Relaxed surfaces of PbCa3Se4 (Pm-3m)

Miller indices refer to the conventional cell with roughly a = 6.0 Å. A slab's termination, or an adsorbate's site, needn't be the most stable one. Unless it was free, the lattice is the bulk crystal's, which may come from another functional.

A (310) slab (18 Ca, 6 Pb and 24 Se atoms), relaxed in r2SCAN+rVV10 with the first 16 atoms held:
48
Lattice="5.9805 0 0 0 18.9121 0 0 0 25.4217" pbc="T T F"
Pb 0 7.565 11.292
Se 2.99 7.565 11.292
Ca 0 17.021 11.292
Se 2.99 17.021 11.292
Se 0 4.728 12.238
Ca 2.99 4.728 12.238
Se 0 14.184 12.238
Ca 2.99 14.184 12.238
Pb 0 1.891 13.184
Se 2.99 1.891 13.184
Ca 0 11.347 13.184
Se 2.99 11.347 13.184
Se 0 8.51 14.129
Ca 2.99 8.51 14.129
Se 0 17.967 14.129
Ca 2.99 17.967 14.129
Pb 0 18.748 7.526
Se 2.99 18.757 7.502
Se 2.99 9.279 7.559
Ca 0 9.198 7.736
Se 0 6.472 8.403
Se 0 16.112 8.47
Ca 2.99 6.584 8.575
Ca 2.99 16.114 8.555
Ca 0 3.813 9.524
Se 2.99 3.807 9.464
Pb 0 13.332 9.515
Se 2.99 13.297 9.467
Se 0 0.933 10.193
Ca 2.99 0.947 10.158
Ca 2.99 10.446 10.224
Se 0 10.427 10.334
Ca 0 5.633 15.143
Se 2.99 5.648 15.101
Se 2.99 15.111 15.221
Pb 0 15.113 15.382
Ca 2.99 2.78 15.856
Ca 2.99 12.196 15.888
Se 0 2.84 16.04
Se 0 12.264 16
Ca 0 0.037 16.812
Se 2.99 0.119 16.926
Pb 0 9.328 16.929
Se 2.99 9.472 16.934
Ca 2.99 6.799 17.712
Ca 2.99 16.387 17.779
Se 0 6.552 17.917
Se 0 16.317 18.071

A (210) slab (12 Ca, 4 Pb and 16 Se atoms), relaxed in r2SCAN+rVV10 with the first 16 atoms held:
32
Lattice="5.9805 0 0 0 13.3729 0 0 0 27.0556" pbc="T T F"
Se 0 5.349 11.522
Ca 2.99 5.349 11.522
Ca 0 12.036 11.522
Se 2.99 12.036 11.522
Pb 0 2.675 12.859
Se 2.99 2.675 12.859
Se 0 9.361 12.859
Ca 2.99 9.361 12.859
Se 0 0 14.196
Ca 2.99 0 14.196
Ca 0 6.686 14.196
Se 2.99 6.686 14.196
Se 0 4.012 15.534
Ca 2.99 4.012 15.534
Pb 0 10.698 15.534
Se 2.99 10.698 15.534
Se 2.99 13.247 7.609
Pb 0 13.255 7.658
Se 0 10.696 8.878
Ca 2.99 10.714 8.929
Ca 2.99 1.138 10.133
Se 0 1.277 10.13
Se 2.99 8 10.244
Pb 0 8.011 10.28
Ca 0 1.345 16.716
Se 2.99 1.385 16.841
Se 0 7.925 16.905
Ca 2.99 8.183 16.853
Ca 2.99 12.086 18.088
Se 0 12.223 18.249
Ca 0 9.561 19.209
Se 2.99 9.504 19.419
